Relaxed structures: Be3ZnSe4

In Be3ZnSe4 at 10 GPa, every Be atom was replaced by Mg or Cd. Each began in the structure of Be3ZnSe4, and the atoms and the lattice relaxed at 10 GPa within its symmetry.

Be3ZnSe4 (P-43m), at 10 GPa, relaxed in r2SCAN (our DFT code):
{"group": "P-43m", "cell": {"a": 5.108}, "sites": [["Be", "3c", 0, 0.5, 0.5], ["Se", "4e", 0.2627, 0.2627, 0.2627], ["Zn", "1a", 0, 0, 0]]}

Mg3ZnSe4 (P-43m), at 10 GPa, relaxed in r2SCAN (our DFT code):
{"group": "P-43m", "cell": {"a": 5.608}, "sites": [["Mg", "3c", 0, 0.5, 0.5], ["Se", "4e", 0.2441, 0.2441, 0.2441], ["Zn", "1a", 0, 0, 0]]}

Mg3ZnSe4 (P-43m), at 10 GPa, relaxed in PBEsol (VASP):
{"group": "P-43m", "cell": {"a": 5.59}, "sites": [["Mg", "3c", 0, 0.5, 0.5], ["Se", "4e", 0.2435, 0.2435, 0.2435], ["Zn", "1a", 0, 0, 0]]}

Cd3ZnSe4 (P-43m), at 10 GPa, relaxed in r2SCAN (our DFT code):
{"group": "P-43m", "cell": {"a": 5.75}, "sites": [["Cd", "3c", 0, 0.5, 0.5], ["Se", "4e", 0.237, 0.237, 0.237], ["Zn", "1a", 0, 0, 0]]}

Cd3ZnSe4 (P-43m), at 10 GPa, relaxed in PBEsol (VASP):
{"group": "P-43m", "cell": {"a": 5.716}, "sites": [["Cd", "3c", 0, 0.5, 0.5], ["Se", "4e", 0.2371, 0.2371, 0.2371], ["Zn", "1a", 0, 0, 0]]}
